Relaxed point defects in CaGa2O4 (Pnma)

Each is one defect in a periodic cell, named by the atoms that it adds and removes. Nearby atoms may have rearranged, and its site needn't be the most stable one. Unless it was free, the lattice is the bulk crystal's, which may come from another functional.

O in place of one Ca atom (Ca15Ga32O65, charge -4), loosely relaxed in r2SCAN:
112
Lattice="-9.1143 -5.9678 0 9.1143 -5.9678 0 0 -5.9678 10.5643" pbc="T T T"
O 0.981 -9.664 0.094
O 0.982 -0.779 0.095
O 1.063 -6.708 0.189
O 1.064 -3.735 0.188
O 3.946 -9.67 0.684
O -5.168 -6.742 0.685
O 3.811 -6.709 0.729
O 3.811 -3.735 0.73
Ga -0.769 -9.721 1.073
Ga -3.998 -8.229 1.14
Ga 5.116 -8.184 1.139
Ga -0.722 -6.73 1.086
Ga 8.345 -6.69 1.074
Ga -0.72 -3.713 1.084
Ga -4.076 -5.222 1.204
Ga 5.117 -5.222 1.158
Ca 2.202 -5.221 1.62
O -2.742 -9.678 1.669
O -2.658 -6.729 1.697
O 6.371 -6.732 1.669
O -2.657 -3.713 1.696
Ca 2.18 -8.99 1.801
Ca -6.934 -7.42 1.801
O 2.017 -11.188 2.199
O -0.544 -11.189 2.3
O -0.21 -8.236 2.274
O -0.214 -5.221 2.274
O -0.209 -2.206 2.273
O -4.806 -8.179 3.003
O 4.308 -8.232 3.003
O 4.296 -5.221 2.995
O -4.578 -5.221 3.09
Ca -2.357 -8.203 3.598
Ca 6.758 -8.208 3.597
O 1.856 -6.688 3.643
Ca -2.309 -5.221 3.599
O 1.856 -3.754 3.642
Ca -2.293 -11.189 3.694
Ga 0.951 -11.187 3.706
O 1.907 -12.873 4.086
O 1.907 -9.503 4.086
Ga 0.614 -5.221 4.109
Ga -5.333 -9.685 4.17
Ga 3.86 -9.715 4.199
Ga -8.552 -8.255 4.152
Ga 0.561 -8.154 4.152
Ga -5.254 -6.695 4.196
Ga 3.783 -6.726 4.169
O -0.79 -12.789 4.508
O -0.789 -9.589 4.508
O -0.754 -6.689 4.518
O -0.753 -3.753 4.517
O -3.485 -9.705 5.026
O 5.63 -6.706 5.026
O 5.668 -9.679 5.065
O -3.446 -6.73 5.065
O -5.63 -11.189 5.529
O 3.547 -11.189 5.536
O -5.569 -8.255 5.576
O 3.546 -8.154 5.577
O 0.706 -11.188 5.978
O 0.71 -14.233 6.11
O 0.711 -8.143 6.11
O 0.743 -5.22 6.052
Ga -0.579 -12.655 6.392
Ga -3.81 -11.19 6.352
Ga 5.329 -11.189 6.39
Ga -0.578 -9.722 6.392
Ga -3.784 -8.215 6.383
Ga 5.33 -8.195 6.385
Ga 8.523 -9.697 6.477
Ga -0.592 -6.711 6.478
Ca 2.308 -12.687 6.804
Ca 2.308 -9.691 6.806
O -1.877 -11.189 6.949
Ca -6.775 -9.706 6.931
Ca 2.339 -6.704 6.931
O -1.879 -14.17 6.993
O -1.879 -8.207 6.992
O -1.871 -5.221 6.977
O -4.286 -12.665 7.557
O 4.807 -12.677 7.554
O -4.286 -9.714 7.557
O 4.807 -9.702 7.554
O 0.225 -12.674 8.244
O 0.225 -9.705 8.245
O 0.209 -15.684 8.259
O 0.21 -6.695 8.259
O 2.701 -14.179 8.809
O -6.396 -11.19 8.826
O 2.686 -11.191 8.809
O 2.702 -8.202 8.809
Ca -2.194 -12.677 8.913
Ca -2.194 -9.702 8.913
Ca 6.9 -9.698 8.921
Ca -2.214 -6.714 8.92
Ga -5.109 -12.674 9.349
Ga -5.109 -9.706 9.349
Ga 3.947 -12.686 9.356
Ga 0.749 -11.19 9.45
Ga 3.947 -9.696 9.357
Ga 0.749 -14.156 9.454
Ga -8.336 -11.189 9.509
Ga 0.752 -8.223 9.454
O -3.797 -14.202 9.735
O -3.798 -8.178 9.735
O -3.777 -11.19 9.764
O 5.294 -11.191 9.764
O -1.115 -14.158 10.321
O -1.077 -11.19 10.313
O 7.984 -11.19 10.303
O -1.114 -8.221 10.32

O in place of one Ca atom (Ca15Ga32O65, charge -3, atomic moments summing to 0.8 μB), loosely relaxed in r2SCAN:
112
Lattice="-9.1143 -5.9678 0 9.1143 -5.9678 0 0 -5.9678 10.5643" pbc="T T T"
O 0.994 -9.665 0.124
O 0.994 -0.777 0.124
O 1.068 -6.72 0.207
O 1.069 -3.722 0.207
O 3.913 -9.662 0.701
O -5.201 -6.748 0.703
O 3.808 -6.72 0.742
O 3.809 -3.723 0.743
Ga -0.764 -9.712 1.069
Ga -3.986 -8.219 1.144
Ga 5.129 -8.193 1.142
Ga -0.73 -6.724 1.089
Ga 8.351 -6.701 1.069
Ga -0.729 -3.719 1.089
Ga -4.099 -5.22 1.193
Ga 5.12 -5.222 1.162
Ca 2.208 -5.221 1.618
O -2.726 -9.685 1.674
O -2.676 -6.721 1.703
O 6.389 -6.726 1.674
O -2.675 -3.72 1.703
Ca 2.188 -8.762 1.751
Ca -6.926 -7.647 1.752
O 1.929 -11.189 2.108
O -0.46 -11.19 2.294
O -0.22 -8.23 2.279
O -0.227 -5.222 2.279
O -0.219 -2.214 2.279
O -4.795 -8.189 3.007
O 4.32 -8.223 3.006
O 4.307 -5.222 2.993
O -4.705 -5.222 3.065
Ca -2.351 -8.208 3.609
Ca 6.764 -8.202 3.609
O 1.86 -6.698 3.617
Ca -2.34 -5.22 3.599
O 1.86 -3.744 3.617
Ca -2.296 -11.189 3.667
Ga 0.841 -11.187 3.828
O 1.907 -12.831 3.982
O 1.907 -9.544 3.981
Ga -8.54 -8.244 4.146
Ga 0.572 -8.164 4.145
Ga 0.607 -5.22 4.1
Ga -5.32 -9.692 4.169
Ga 3.851 -9.7 4.215
Ga -5.263 -6.713 4.216
Ga 3.794 -6.721 4.168
O -0.762 -12.748 4.497
O -0.762 -9.63 4.498
O -0.751 -6.696 4.517
O -0.75 -3.745 4.516
O -3.477 -9.705 5.032
O 5.636 -6.707 5.031
O 5.663 -9.687 5.057
O -3.451 -6.723 5.057
O -5.624 -11.19 5.521
O 3.54 -11.189 5.551
O -5.576 -8.246 5.564
O 3.537 -8.165 5.563
O 0.725 -11.188 5.979
O 0.745 -5.22 6.042
O 0.721 -14.219 6.093
O 0.72 -8.157 6.092
Ga -0.574 -12.659 6.404
Ga -3.803 -11.19 6.358
Ga 5.329 -11.188 6.392
Ga -0.574 -9.718 6.405
Ga -3.784 -8.216 6.387
Ga 5.328 -8.194 6.387
Ga 8.526 -9.699 6.474
Ga -0.588 -6.709 6.474
Ca 2.32 -12.685 6.833
Ca 2.319 -9.693 6.834
Ca -6.773 -9.705 6.925
Ca 2.341 -6.706 6.925
O -1.868 -14.166 6.982
O -1.863 -11.189 6.952
O -1.867 -8.211 6.982
O -1.866 -5.22 6.978
O -4.29 -12.667 7.562
O 4.814 -12.68 7.559
O -4.289 -9.712 7.561
O 4.813 -9.699 7.56
O 0.22 -15.68 8.262
O 0.236 -12.672 8.252
O 0.236 -9.706 8.252
O 0.221 -6.698 8.262
O 2.701 -14.177 8.813
O -6.4 -11.19 8.825
O 2.691 -11.19 8.821
O 2.703 -8.203 8.813
Ca -2.199 -12.676 8.915
Ca -2.199 -9.703 8.915
Ca 6.904 -9.7 8.921
Ca -2.21 -6.711 8.921
Ga -5.121 -12.675 9.364
Ga 3.954 -12.688 9.368
Ga -5.121 -9.703 9.363
Ga 3.954 -9.692 9.369
Ga 0.748 -14.162 9.453
Ga -8.325 -11.189 9.513
Ga 0.756 -11.19 9.462
Ga 0.75 -8.216 9.452
O -3.795 -14.198 9.745
O -3.794 -8.182 9.743
O -3.788 -11.189 9.775
O 5.293 -11.19 9.774
O -1.112 -14.156 10.322
O -1.07 -11.19 10.318
O 7.999 -11.191 10.309
O -1.111 -8.224 10.321

O in place of one Ga atom (Ca16Ga31O65, charge +1, atomic moments summing to 1.7 μB), loosely relaxed in r2SCAN:
112
Lattice="-9.1143 -5.9678 0 9.1143 -5.9678 0 0 -5.9678 10.5643" pbc="T T T"
O 1.078 -9.717 0.25
O 1.05 -6.86 0.313
O -8.028 -6.661 0.277
O 1.079 -3.5 0.394
O 3.832 -9.706 0.764
O -5.267 -6.702 0.759
O 3.817 -6.714 0.756
O 3.83 -3.717 0.755
Ga -0.746 -9.713 1.11
Ga 8.356 -6.688 1.117
Ga -0.712 -3.642 1.141
Ga -3.935 -8.202 1.164
Ga 5.157 -8.201 1.179
Ga -0.68 -6.807 1.156
Ga -3.958 -5.218 1.174
Ga 5.129 -5.219 1.191
Ca 2.131 -5.213 1.418
O -2.637 -6.693 1.647
Ca 2.226 -11.178 1.655
O -2.69 -9.693 1.7
Ca -6.822 -8.154 1.725
Ca 2.242 -8.224 1.684
O 6.415 -6.714 1.705
O -2.656 -3.739 1.66
O -0.262 -5.225 2.21
O -0.241 -11.191 2.296
O -0.246 -8.259 2.331
O -0.265 -2.191 2.33
O -4.764 -8.196 3
O 4.332 -8.217 2.998
O -4.779 -5.226 2.999
O 4.319 -5.224 2.994
O 1.868 -12.676 3.615
Ca -2.365 -11.198 3.626
O 1.867 -9.712 3.617
Ca -2.347 -8.212 3.641
O 1.855 -6.731 3.591
Ca -2.329 -5.234 3.639
O 1.861 -3.736 3.571
Ca 6.764 -8.215 3.652
Ga 0.59 -11.2 4.102
Ga -8.517 -8.221 4.103
Ga 0.6 -8.225 4.13
Ga 0.619 -5.235 4.085
Ga -5.313 -9.709 4.166
Ga 3.815 -9.708 4.192
Ga -5.297 -6.71 4.201
Ga 3.797 -6.713 4.166
O -0.751 -12.681 4.497
O -0.761 -9.715 4.476
O -0.719 -6.734 4.518
O -0.729 -3.76 4.498
O 5.634 -9.713 5.046
O 5.622 -6.722 5.049
O -3.486 -9.703 5.055
O -3.471 -6.718 5.051
O -5.641 -11.198 5.509
O 3.486 -11.2 5.532
O -5.636 -8.206 5.51
O 3.474 -8.219 5.518
O 0.735 -14.193 6.035
O 0.7 -11.181 6.078
O 0.708 -8.282 6.114
O 0.753 -5.248 6.051
Ga -0.643 -12.708 6.393
Ga -3.837 -11.198 6.37
Ga 5.32 -11.199 6.382
Ga -0.68 -9.739 6.362
Ga 8.536 -9.726 6.45
Ga -3.826 -8.21 6.365
Ga 5.297 -8.212 6.368
Ga -0.578 -6.728 6.468
O -1.877 -14.198 6.946
Ca 2.317 -12.684 6.944
Ca -6.769 -9.706 6.912
Ca 2.355 -9.726 6.934
Ca 2.345 -6.733 6.926
O -1.882 -11.196 6.973
O -1.854 -8.235 6.974
O -1.844 -5.241 6.985
O -4.321 -12.687 7.566
O 4.836 -12.695 7.568
O -4.338 -9.701 7.565
O 4.82 -9.7 7.565
O 0.167 -12.874 8.169
O 0.249 -15.668 8.283
O 0.26 -6.746 8.304
O 0.138 -9.767 8.42
O 2.889 -11.193 8.804
O 2.696 -14.173 8.86
Ca -2.214 -12.7 8.885
O -6.406 -11.196 8.871
Ca 6.925 -9.697 8.919
Ca -2.316 -9.625 8.867
O 2.687 -8.218 8.868
Ca -2.19 -6.7 8.932
O 0.228 -10.958 9.249
Ga -5.128 -12.675 9.385
Ga 4.005 -12.705 9.389
Ga -5.17 -9.698 9.392
Ga 4.012 -9.675 9.391
Ga 0.782 -14.171 9.52
Ga -8.351 -11.179 9.476
Ga 0.812 -8.144 9.592
O -3.796 -14.163 9.783
O -3.762 -11.184 9.795
O 5.349 -11.187 9.819
O -3.815 -8.203 9.802
O -0.976 -11.056 10.084
O -1.089 -14.168 10.344
O 8.041 -11.183 10.335
O -1.077 -8.18 10.342

O in place of one Ga atom (Ca16Ga31O65, charge -1), loosely relaxed in r2SCAN:
112
Lattice="-9.1143 -5.9678 0 9.1143 -5.9678 0 0 -5.9678 10.5643" pbc="T T T"
O 1.07 -9.701 0.224
O -8.054 -6.717 0.208
O 1.068 -6.704 0.224
O 1.055 -3.734 0.209
O 3.811 -3.753 0.743
O 3.794 -9.691 0.779
O -5.314 -6.718 0.767
O 3.806 -6.707 0.75
Ga -0.769 -9.711 1.07
Ga -0.75 -6.711 1.103
Ga 8.346 -6.689 1.064
Ga -0.762 -3.718 1.102
Ga -3.961 -8.209 1.171
Ga 5.136 -8.204 1.164
Ga -4.058 -5.219 1.198
Ga 5.165 -5.225 1.18
Ca -6.874 -8.221 1.534
O -2.703 -9.687 1.647
Ca 2.216 -8.203 1.629
Ca 2.219 -5.231 1.639
O -2.699 -6.693 1.663
O 6.411 -6.721 1.654
O -2.7 -3.726 1.69
Ca 1.967 -11.205 1.967
O -0.365 -11.19 2.182
O -0.256 -8.203 2.262
O -0.246 -5.208 2.274
O -0.27 -2.216 2.307
O -4.695 -8.253 2.99
O 4.405 -8.17 2.997
O -4.791 -5.223 3.015
O 4.35 -5.226 2.986
O -7.071 -7.031 3.417
O 1.997 -9.502 3.523
Ca -2.161 -11.093 3.641
Ca 6.77 -8.187 3.59
Ca -2.358 -8.146 3.622
O 1.881 -6.697 3.568
Ca -2.342 -5.197 3.632
O 1.896 -3.815 3.576
Ga -8.382 -8.257 4.063
Ga 0.595 -8.326 4.087
Ga -5.316 -6.755 4.14
Ga 0.609 -5.269 4.084
Ga -5.269 -9.715 4.162
Ga 3.794 -9.666 4.155
Ga 3.831 -6.702 4.157
O -0.745 -6.658 4.514
O -0.726 -3.674 4.51
O -0.872 -9.478 4.597
O -0.599 -12.493 4.672
O 0.591 -11.603 4.739
O 5.63 -9.688 5.039
O 5.741 -6.702 5.046
O -3.479 -9.7 5.068
O -3.502 -6.701 5.051
O -5.597 -11.209 5.508
O 3.437 -11.186 5.504
O -5.626 -8.229 5.517
O 3.523 -8.162 5.52
O 0.745 -14.145 6.042
O 0.766 -5.201 6.035
O 0.631 -11.189 6.125
O 0.763 -8.178 6.055
Ga -3.791 -11.191 6.373
Ga 5.282 -11.186 6.354
Ga 8.552 -9.721 6.441
Ga -0.678 -9.604 6.442
Ga -3.817 -8.209 6.377
Ga 5.307 -8.193 6.366
Ga -0.574 -6.696 6.438
Ga -0.657 -12.763 6.637
Ca 2.372 -12.696 6.905
Ca -6.751 -9.704 6.914
Ca 2.355 -9.662 6.89
Ca 2.353 -6.698 6.904
O -1.874 -14.194 7.003
O -1.872 -11.201 7.03
O -1.894 -8.166 7.027
O -1.865 -5.21 6.954
O 4.788 -9.695 7.55
O -4.306 -12.681 7.572
O 4.775 -12.675 7.556
O -4.323 -9.7 7.576
O 0.243 -9.713 8.232
O 0.259 -15.654 8.254
O 0.254 -12.686 8.302
O 0.248 -6.709 8.252
O -6.425 -11.189 8.841
O 2.679 -11.188 8.837
O 2.69 -14.17 8.857
Ca -2.237 -9.7 8.939
Ca 6.901 -9.701 8.906
O 2.687 -8.21 8.856
Ca -2.221 -6.707 8.903
Ca -2.27 -12.671 9.004
Ga -5.178 -12.675 9.394
Ga 3.966 -12.677 9.381
Ga -5.168 -9.701 9.402
Ga 3.968 -9.709 9.371
Ga 0.729 -8.198 9.436
Ga 0.755 -14.191 9.481
Ga -8.353 -11.189 9.476
Ga 0.744 -11.18 9.474
O -3.832 -14.181 9.789
O -3.842 -11.182 9.811
O 5.293 -11.192 9.78
O -3.825 -8.204 9.788
O 8.028 -11.188 10.224
O -1.079 -14.17 10.308
O -1.079 -11.183 10.32
O -1.081 -8.211 10.314

O in place of one Ga atom (Ca16Ga31O65, charge -3), loosely relaxed in r2SCAN:
112
Lattice="-9.1143 -5.9678 0 9.1143 -5.9678 0 0 -5.9678 10.5643" pbc="T T T"
O 1.06 -9.692 0.231
O -8.075 -6.717 0.222
O 1.056 -6.701 0.22
O 1.038 -3.75 0.213
O 3.788 -6.696 0.739
O 3.81 -3.733 0.748
O 3.777 -9.683 0.772
O -5.327 -6.691 0.784
Ga -0.783 -9.702 1.078
Ga -0.764 -6.719 1.089
Ga 8.323 -6.714 1.087
Ga -0.801 -3.75 1.061
Ga -3.969 -8.18 1.18
Ga 5.12 -8.193 1.153
Ga -4.053 -5.2 1.189
Ga 5.152 -5.213 1.208
Ca -6.887 -8.25 1.493
Ca 2.21 -8.191 1.621
O 6.38 -6.707 1.649
Ca 2.19 -5.223 1.644
O -2.735 -3.739 1.643
O -2.728 -9.668 1.673
O -2.708 -6.701 1.689
Ca 1.943 -11.166 2.02
O -0.373 -11.183 2.171
O -0.395 -2.304 2.235
O -0.258 -8.2 2.262
O -0.264 -5.231 2.263
O -4.797 -8.179 2.996
O 4.376 -8.155 2.99
O -4.698 -5.178 3.034
O 4.269 -5.198 2.975
O -7.555 -7.091 3.191
O 2.02 -9.442 3.514
Ca -2.331 -8.205 3.629
Ca 6.688 -8.194 3.603
O 1.872 -6.681 3.576
Ca -2.324 -5.203 3.615
O 1.836 -3.782 3.579
Ca -2.007 -11.19 3.753
Ga -8.698 -8.277 4.086
Ga 0.61 -8.308 4.107
Ga 0.601 -5.26 4.115
O 2.173 -12.187 4.173
Ga -5.319 -9.688 4.17
Ga 3.804 -9.646 4.199
Ga -5.124 -6.686 4.211
Ga 3.808 -6.682 4.172
O -0.727 -6.694 4.514
O -0.772 -3.801 4.53
O -0.884 -12.91 4.594
O -0.82 -9.504 4.583
O -3.49 -9.695 5.036
O 5.608 -6.672 5.047
O 5.669 -9.654 5.063
O -3.411 -6.695 5.074
O -5.645 -11.164 5.524
O -5.573 -8.209 5.521
O 3.512 -8.159 5.543
O 3.601 -11.074 5.611
O 0.765 -14.218 6.036
O 0.78 -8.167 6.075
O 0.754 -5.217 6.069
O 0.689 -11.162 6.262
Ga -0.549 -12.636 6.416
Ga -3.813 -11.174 6.355
Ga 5.349 -11.133 6.417
Ga -0.554 -9.724 6.428
Ga -3.779 -8.213 6.393
Ga 5.333 -8.17 6.379
Ga -0.571 -6.726 6.448
Ga 8.533 -9.685 6.474
Ca 2.313 -12.63 6.753
Ca -6.765 -9.673 6.918
Ca 2.313 -9.688 6.904
Ca 2.354 -6.695 6.926
O -1.863 -14.179 7.031
O -1.911 -11.179 6.988
O -1.867 -8.185 7.016
O -1.853 -5.21 7.001
O -4.326 -12.66 7.581
O 4.814 -12.666 7.564
O -4.326 -9.693 7.575
O 4.836 -9.65 7.606
O 0.255 -15.661 8.281
O 0.204 -12.713 8.302
O 0.195 -9.657 8.314
O 0.249 -6.696 8.272
O 2.684 -11.175 8.845
O 2.686 -14.162 8.852
Ca -2.219 -12.674 8.896
O -6.425 -11.179 8.855
Ca -2.231 -9.694 8.896
Ca 6.894 -9.68 8.927
O 2.688 -8.196 8.89
Ca -2.227 -6.703 8.913
Ga -5.155 -12.659 9.404
Ga 3.944 -12.666 9.356
Ga 0.729 -11.192 9.421
Ga -5.169 -9.69 9.399
Ga 3.97 -9.691 9.378
Ga 0.744 -14.173 9.462
Ga -8.356 -11.182 9.491
Ga 0.71 -8.187 9.452
O -3.823 -14.146 9.81
O -3.836 -11.177 9.806
O 5.288 -11.18 9.798
O -3.836 -8.2 9.78
O 8.017 -11.182 10.243
O -1.095 -14.17 10.321
O -1.102 -11.197 10.305
O -1.111 -8.2 10.29

O in place of one Ga atom (Ca16Ga31O65, charge -5), loosely relaxed in r2SCAN:
112
Lattice="-9.1143 -5.9678 0 9.1143 -5.9678 0 0 -5.9678 10.5643" pbc="T T T"
O 1.118 -9.745 0.229
O -7.961 -6.664 0.234
O 1.126 -6.977 0.321
O 1.088 -3.526 0.277
O -2.494 -3.656 0.522
O 3.888 -9.715 0.728
O -5.254 -6.75 0.747
O 3.864 -6.708 0.754
O 3.852 -3.732 0.752
Ga -0.673 -3.813 0.943
Ga -0.662 -6.737 1.031
Ga 8.416 -6.748 1.048
Ga -0.707 -9.721 1.078
Ga 5.33 -8.332 1.182
Ga -3.943 -8.181 1.167
Ga 5.147 -5.261 1.188
Ca 2.099 -5.24 1.192
Ga -3.732 -5.091 1.174
Ca 2.294 -11.209 1.607
Ca -6.865 -8.194 1.639
Ca 2.306 -8.247 1.645
O -2.677 -9.712 1.714
O -2.677 -6.719 1.73
O 6.455 -6.745 1.711
O -0.24 -11.215 2.282
O -0.278 -8.246 2.303
O -0.202 -5.232 2.261
O -0.302 -2.265 2.268
O -3.228 -3.799 2.592
O -4.79 -8.227 3.004
O 4.175 -8.129 3.019
O -5.022 -5.345 3.036
O 4.364 -5.225 3.004
O 1.889 -3.737 3.536
O 1.816 -12.731 3.579
Ca -2.333 -11.211 3.622
O 1.847 -9.718 3.571
Ca -2.335 -8.219 3.621
O 1.858 -6.708 3.559
Ca 6.78 -8.216 3.733
Ca -2.302 -5.282 3.759
Ga 0.651 -5.229 4.022
Ga 0.607 -11.202 4.088
Ga -5.304 -9.717 4.145
Ga 3.901 -9.725 4.119
Ga -8.536 -8.237 4.051
Ga 0.612 -8.22 4.065
Ga -5.36 -6.741 4.235
Ga 3.774 -6.704 4.172
O -0.737 -12.684 4.523
O -0.748 -9.717 4.52
O -0.713 -6.747 4.5
O -0.72 -3.759 4.505
O -3.473 -9.71 5.02
O -3.496 -6.743 5.033
O 5.624 -6.711 5.039
O 5.617 -9.734 5.151
O -5.624 -11.19 5.503
O -5.632 -8.223 5.526
O 3.489 -8.232 5.546
O 3.461 -11.217 5.586
O 0.789 -14.23 5.97
O 0.76 -11.206 6.018
O 0.804 -8.184 5.975
O 0.795 -5.228 5.984
Ga -3.772 -11.207 6.366
Ga 5.273 -11.202 6.403
Ga 8.577 -9.714 6.441
Ga -3.784 -8.212 6.36
Ga 5.291 -8.226 6.393
Ga -0.522 -6.725 6.435
Ga -0.563 -12.718 6.455
Ga -0.56 -9.691 6.455
O -1.867 -14.221 6.906
O -1.854 -11.209 6.934
Ca -6.748 -9.702 6.924
O -1.853 -8.18 6.905
Ca 2.384 -6.729 6.92
O -1.819 -5.239 6.934
Ca 2.287 -12.662 7.05
Ca 2.313 -9.739 7.002
O -4.301 -12.698 7.532
O 4.857 -12.694 7.531
O -4.287 -9.713 7.515
O 4.865 -9.699 7.602
O 0.222 -9.564 8.148
O 0.199 -12.864 8.156
O 0.344 -6.671 8.21
O 0.273 -15.7 8.254
O 2.722 -14.208 8.82
O -6.379 -11.187 8.825
O 2.758 -8.205 8.84
Ca -2.077 -12.684 8.921
O 2.906 -11.203 8.851
Ca -2.044 -9.736 8.943
Ca 6.956 -9.708 8.898
Ca -2.184 -6.707 8.862
Ga 0.776 -14.123 9.444
Ga -5.084 -12.691 9.384
Ga 4.015 -12.674 9.38
Ga -5.051 -9.7 9.352
Ga 4.033 -9.733 9.38
Ga 0.794 -8.257 9.401
Ga -8.309 -11.197 9.465
O -3.819 -11.261 9.702
O -3.844 -8.137 9.682
O -3.751 -14.189 9.786
O 5.422 -11.183 9.83
O -0.961 -8.019 10.168
O -1.075 -14.258 10.325
O -1.013 -11.367 10.332
O 8.081 -11.19 10.311

O in place of one Ga atom (Ca16Ga31O65, charge +2, atomic moments summing to 0.8 μB), loosely relaxed in r2SCAN:
112
Lattice="-9.1143 -5.9678 0 9.1143 -5.9678 0 0 -5.9678 10.5643" pbc="T T T"
O 1.086 -9.72 0.254
O 1.066 -6.843 0.31
O -8.02 -6.673 0.278
O 1.055 -3.551 0.367
O 3.842 -9.71 0.764
O -5.264 -6.706 0.759
O 3.822 -6.718 0.762
O 3.819 -3.725 0.755
Ga -0.75 -9.716 1.113
Ga 8.351 -6.684 1.115
Ga -3.932 -8.205 1.167
Ga 5.156 -8.2 1.185
Ga -0.673 -6.816 1.164
Ga -3.955 -5.224 1.174
Ga 5.129 -5.222 1.185
Ga -0.747 -3.636 1.155
Ca 2.157 -5.233 1.499
O -2.63 -6.697 1.645
Ca 2.238 -11.182 1.654
O -2.693 -9.696 1.696
Ca -6.817 -8.172 1.721
Ca 2.252 -8.227 1.689
O 6.421 -6.717 1.707
O -2.655 -3.734 1.668
O -0.27 -5.221 2.195
O -0.235 -11.193 2.291
O -0.232 -8.261 2.33
O -0.228 -2.199 2.308
O -4.765 -8.2 2.997
O 4.334 -8.219 3.002
O -4.77 -5.228 3
O 4.309 -5.226 2.99
O 1.868 -12.68 3.612
Ca -2.376 -11.198 3.62
O 1.865 -9.711 3.615
Ca -2.355 -8.21 3.639
O 1.853 -6.723 3.588
Ca -2.332 -5.234 3.642
O 1.86 -3.741 3.578
Ca 6.753 -8.216 3.66
Ga 0.593 -11.199 4.09
Ga -8.514 -8.221 4.103
Ga 0.6 -8.22 4.127
Ga 0.617 -5.232 4.1
Ga -5.312 -9.712 4.171
Ga 3.814 -9.71 4.192
Ga -5.294 -6.713 4.196
Ga 3.797 -6.715 4.172
O -0.757 -12.687 4.472
O -0.768 -9.714 4.456
O -0.718 -6.728 4.511
O -0.724 -3.75 4.497
O -3.487 -9.705 5.059
O 5.631 -9.711 5.058
O -3.474 -6.72 5.057
O 5.622 -6.721 5.057
O -5.644 -11.199 5.51
O 3.481 -11.202 5.527
O -5.644 -8.211 5.507
O 3.466 -8.219 5.515
O 0.718 -14.175 6.05
O 0.679 -11.181 6.071
O 0.693 -8.28 6.113
O 0.744 -5.241 6.061
Ga -0.707 -9.729 6.331
Ga -0.668 -12.692 6.362
Ga -3.846 -11.2 6.373
Ga 5.315 -11.2 6.383
Ga -3.835 -8.213 6.364
Ga 5.284 -8.214 6.37
Ga 8.528 -9.722 6.456
Ga -0.586 -6.722 6.463
O -1.879 -14.185 6.949
Ca 2.325 -12.695 6.919
Ca -6.771 -9.706 6.926
Ca 2.338 -9.72 6.915
Ca 2.344 -6.732 6.928
O -1.88 -11.194 6.968
O -1.859 -8.232 6.969
O -1.851 -5.235 6.987
O -4.328 -12.691 7.572
O 4.813 -12.695 7.569
O -4.344 -9.703 7.567
O 4.798 -9.707 7.569
O 0.198 -12.882 8.161
O 0.25 -15.654 8.289
O 0.256 -6.735 8.303
O 0.16 -9.762 8.427
O 2.897 -11.207 8.794
Ca -2.322 -9.614 8.849
O 2.7 -14.181 8.872
Ca -2.215 -12.714 8.881
O -6.404 -11.202 8.882
Ca 6.935 -9.697 8.927
O 2.676 -8.229 8.873
Ca -2.189 -6.696 8.931
O 0.274 -10.867 9.299
Ga -5.127 -12.672 9.387
Ga 4.012 -12.734 9.399
Ga -5.163 -9.707 9.393
Ga 4.023 -9.658 9.399
Ga -8.349 -11.17 9.476
Ga 0.805 -14.185 9.551
Ga 0.812 -8.107 9.586
O -3.798 -14.17 9.786
O -3.745 -11.188 9.799
O 5.34 -11.188 9.808
O -3.81 -8.2 9.804
O -0.944 -11.041 10.025
O -1.077 -14.168 10.345
O 8.05 -11.186 10.335
O -1.074 -8.182 10.332
